Relaxed structures: P63/mmc BaAgSb(0001) on P-6m2 InSe(0001)

6 cells of BaAgSb(0001) on 8 of InSe(0001), with [01-10] along [11-20]; the film is strained by −4.0% and −4.0% in the plane and +3.9% along its normal. The learned potential PET-MAD placed the film on the substrate, for up to three pairs of terminations. DFT then relaxed up to 6 Å on each side of the interface, with the rest of the substrate held and the rest of the film rigid, and the same atoms of each slab alone.

The interface (30 Ag, 30 Ba, 64 In, 30 Sb and 64 Se atoms), relaxed in r2SCAN+rVV10:
218
Lattice="8.0519 0 0 0 13.9464 0 0 0 71.68" pbc="T T F"
Se 0.005 0.007 7.474
Se 4.031 0.007 7.474
Se 2.018 3.493 7.474
Se 6.044 3.493 7.474
Se 0.005 6.98 7.474
Se 4.031 6.98 7.474
Se 2.018 10.467 7.474
Se 6.044 10.467 7.474
In 0.005 2.331 8.745
In 4.031 2.331 8.745
In 2.018 5.817 8.745
In 6.044 5.817 8.745
In 0.005 9.304 8.745
In 4.031 9.304 8.745
In 2.018 12.79 8.745
In 6.044 12.79 8.745
In 0 2.324 11.535
In 4.026 2.324 11.535
In 2.013 5.811 11.535
In 6.039 5.811 11.535
In 0 9.298 11.535
In 4.026 9.298 11.535
In 2.013 12.784 11.535
In 6.039 12.784 11.535
Se 0 0 12.803
Se 4.026 0 12.803
Se 2.013 3.487 12.803
Se 6.039 3.487 12.803
Se 0 6.973 12.803
Se 4.026 6.973 12.803
Se 2.013 10.46 12.803
Se 6.039 10.46 12.803
Se 2.013 1.162 15.924
Se 6.039 1.162 15.924
Se 0 4.649 15.924
Se 4.026 4.649 15.924
Se 2.013 8.135 15.924
Se 6.039 8.135 15.924
Se 0 11.622 15.924
Se 4.026 11.622 15.924
In 0 0 17.192
In 4.026 0 17.192
In 2.013 3.487 17.192
In 6.039 3.487 17.192
In 0 6.973 17.192
In 4.026 6.973 17.192
In 2.013 10.46 17.192
In 6.039 10.46 17.192
In 0 0 19.98
In 4.026 0 19.98
In 2.013 3.487 19.98
In 6.039 3.487 19.98
In 0 6.973 19.98
In 4.026 6.973 19.98
In 2.013 10.46 19.98
In 6.039 10.46 19.98
Se 2.013 1.162 21.248
Se 6.039 1.162 21.248
Se 0 4.649 21.248
Se 4.026 4.649 21.248
Se 2.013 8.135 21.248
Se 6.039 8.135 21.248
Se 0 11.622 21.248
Se 4.026 11.622 21.248
Se 0 0 24.37
Se 4.026 0 24.37
Se 2.013 3.487 24.37
Se 6.039 3.487 24.37
Se 0 6.973 24.37
Se 4.026 6.973 24.37
Se 2.013 10.46 24.37
Se 6.039 10.46 24.37
In 0 2.324 25.637
In 4.026 2.324 25.637
In 2.013 5.811 25.637
In 6.039 5.811 25.637
In 0 9.298 25.637
In 4.026 9.298 25.637
In 2.013 12.784 25.637
In 6.039 12.784 25.637
In 0 2.324 28.425
In 4.026 2.324 28.425
In 2.013 5.811 28.425
In 6.039 5.811 28.425
In 0 9.298 28.425
In 4.026 9.298 28.425
In 2.013 12.784 28.425
In 6.039 12.784 28.425
Se 0 0 29.693
Se 4.026 0 29.693
Se 2.013 3.487 29.693
Se 6.039 3.487 29.693
Se 0 6.973 29.693
Se 4.026 6.973 29.693
Se 2.013 10.46 29.693
Se 6.039 10.46 29.693
Se 2.013 1.162 32.815
Se 6.039 1.162 32.815
Se 0 4.649 32.815
Se 4.026 4.649 32.815
Se 2.013 8.135 32.815
Se 6.039 8.135 32.815
Se 0 11.622 32.815
Se 4.026 11.622 32.815
In 6.014 3.509 34.025
In 6.037 10.43 34.021
In 0.003 13.944 34.032
In 2.037 3.515 34.097
In 0.007 7.008 34.055
In 2.012 10.411 34.079
In 4.017 13.944 34.063
In 4.114 6.995 34.268
In 5.858 3.573 36.804
In 7.781 7.066 36.83
In 5.778 10.37 36.779
In 7.991 13.92 36.806
In 1.962 3.498 36.917
In 2.994 6.503 36.859
In 1.88 10.309 36.924
In 3.84 13.93 36.87
Se 5.413 7.974 37.806
Se 7.849 11.565 38.041
Se 5.963 1.128 38.081
Se 7.909 4.678 38.103
Se 1.855 1.104 38.215
Se 3.885 11.616 38.187
Se 3.994 4.339 38.458
Se 1.4 8.3 38.529
Ba 6.329 3.427 40.697
Ba 6.665 8.172 40.715
Ba 6.294 12.825 40.654
Ag 3.589 8.139 42.734
Ag 3.562 3.516 42.798
Ag 3.55 12.766 42.796
Sb 4.906 1.161 42.945
Sb 4.975 5.83 42.857
Sb 4.963 10.456 42.855
Ag 7.601 1.167 43.015
Ag 7.666 5.82 43.03
Ag 7.655 10.467 43.042
Sb 0.916 12.804 43.022
Sb 0.928 3.478 43.066
Sb 0.982 8.144 43.233
Ba 2.281 1.167 45.343
Ba 2.327 5.798 45.349
Ba 2.321 10.492 45.346
Ba 6.266 3.503 45.364
Ba 6.255 8.141 45.368
Ba 6.268 12.784 45.364
Ag 4.95 1.172 47.764
Sb 7.634 1.172 47.764
Ag 0.924 3.496 47.764
Sb 3.608 3.496 47.764
Ag 4.95 5.821 47.764
Sb 7.634 5.821 47.764
Ag 0.924 8.145 47.764
Sb 3.608 8.145 47.764
Ag 4.95 10.47 47.764
Sb 7.634 10.47 47.764
Ag 0.924 12.794 47.764
Sb 3.608 12.794 47.764
Ba 2.266 1.172 50.155
Ba 6.292 3.496 50.155
Ba 2.266 5.821 50.155
Ba 6.292 8.145 50.155
Ba 2.266 10.47 50.155
Ba 6.292 12.794 50.155
Sb 4.95 1.172 52.546
Ag 7.634 1.172 52.546
Sb 0.924 3.496 52.546
Ag 3.608 3.496 52.546
Sb 4.95 5.821 52.546
Ag 7.634 5.821 52.546
Sb 0.924 8.145 52.546
Ag 3.608 8.145 52.546
Sb 4.95 10.47 52.546
Ag 7.634 10.47 52.546
Sb 0.924 12.794 52.546
Ag 3.608 12.794 52.546
Ba 2.266 1.172 54.937
Ba 6.292 3.496 54.937
Ba 2.266 5.821 54.937
Ba 6.292 8.145 54.937
Ba 2.266 10.47 54.937
Ba 6.292 12.794 54.937
Ag 4.95 1.172 57.328
Sb 7.634 1.172 57.328
Ag 0.924 3.496 57.328
Sb 3.608 3.496 57.328
Ag 4.95 5.821 57.328
Sb 7.634 5.821 57.328
Ag 0.924 8.145 57.328
Sb 3.608 8.145 57.328
Ag 4.95 10.47 57.328
Sb 7.634 10.47 57.328
Ag 0.924 12.794 57.328
Sb 3.608 12.794 57.328
Ba 2.215 1.171 59.708
Ba 6.35 3.495 59.722
Ba 2.215 5.819 59.708
Ba 6.35 8.144 59.722
Ba 2.215 10.468 59.708
Ba 6.35 12.793 59.722
Sb 4.958 1.174 61.891
Ag 3.639 3.498 61.947
Sb 4.958 5.823 61.891
Ag 3.639 8.147 61.947
Sb 4.958 10.472 61.891
Ag 3.639 12.796 61.947
Ag 7.584 1.163 62.266
Sb 0.912 3.49 62.323
Ag 7.584 5.811 62.266
Sb 0.912 8.139 62.323
Ag 7.584 10.46 62.266
Sb 0.912 12.787 62.323
Ba 2.486 1.169 64.146
Ba 2.486 5.818 64.146
Ba 2.486 10.467 64.146

The strained slab of P63/mmc BaAgSb(0001) alone (30 Ag, 30 Ba and 30 Sb atoms), relaxed in r2SCAN+rVV10:
90
Lattice="8.0519 0 0 0 13.9464 0 0 0 38.4" pbc="T T F"
Ba 6.482 3.534 7.647
Ba 6.473 8.18 7.646
Ba 6.481 12.827 7.646
Sb 4.907 1.207 9.414
Sb 4.907 5.854 9.423
Sb 4.906 10.505 9.421
Ag 3.554 3.53 9.486
Ag 3.555 8.179 9.491
Ag 3.554 12.829 9.487
Ag 7.641 1.209 9.788
Sb 0.926 3.534 9.844
Ag 7.642 5.859 9.789
Sb 0.926 8.183 9.832
Ag 7.641 10.507 9.787
Sb 0.926 12.832 9.842
Ba 2.301 1.209 12.027
Ba 2.3 5.86 12.027
Ba 2.299 10.506 12.028
Ba 6.236 3.532 12.051
Ba 6.238 8.181 12.05
Ba 6.236 12.83 12.05
Ag 4.934 1.21 14.419
Sb 7.618 1.21 14.419
Ag 0.908 3.534 14.419
Sb 3.592 3.534 14.419
Ag 4.934 5.859 14.419
Sb 7.618 5.859 14.419
Ag 0.908 8.183 14.419
Sb 3.592 8.183 14.419
Ag 4.934 10.507 14.419
Sb 7.618 10.507 14.419
Ag 0.908 12.832 14.419
Sb 3.592 12.832 14.419
Ba 2.25 1.21 16.81
Ba 6.276 3.534 16.81
Ba 2.25 5.859 16.81
Ba 6.276 8.183 16.81
Ba 2.25 10.507 16.81
Ba 6.276 12.832 16.81
Sb 4.934 1.21 19.201
Ag 7.618 1.21 19.201
Sb 0.908 3.534 19.201
Ag 3.592 3.534 19.201
Sb 4.934 5.859 19.201
Ag 7.618 5.859 19.201
Sb 0.908 8.183 19.201
Ag 3.592 8.183 19.201
Sb 4.934 10.507 19.201
Ag 7.618 10.507 19.201
Sb 0.908 12.832 19.201
Ag 3.592 12.832 19.201
Ba 2.25 1.21 21.592
Ba 6.276 3.534 21.592
Ba 2.25 5.859 21.592
Ba 6.276 8.183 21.592
Ba 2.25 10.507 21.592
Ba 6.276 12.832 21.592
Ag 4.934 1.21 23.983
Sb 7.618 1.21 23.983
Ag 0.908 3.534 23.983
Sb 3.592 3.534 23.983
Ag 4.934 5.859 23.983
Sb 7.618 5.859 23.983
Ag 0.908 8.183 23.983
Sb 3.592 8.183 23.983
Ag 4.934 10.507 23.983
Sb 7.618 10.507 23.983
Ag 0.908 12.832 23.983
Sb 3.592 12.832 23.983
Ba 2.199 1.208 26.363
Ba 6.334 3.533 26.378
Ba 2.199 5.857 26.363
Ba 6.334 8.182 26.378
Ba 2.199 10.506 26.363
Ba 6.334 12.83 26.378
Sb 4.943 1.212 28.547
Sb 4.943 5.861 28.547
Sb 4.943 10.51 28.547
Ag 3.623 3.536 28.603
Ag 3.623 8.185 28.603
Ag 3.623 12.833 28.603
Ag 7.568 1.2 28.921
Ag 7.568 5.849 28.921
Ag 7.568 10.498 28.921
Sb 0.896 3.528 28.979
Sb 0.896 8.177 28.979
Sb 0.896 12.825 28.979
Ba 2.47 1.207 30.801
Ba 2.47 5.856 30.801
Ba 2.47 10.505 30.801
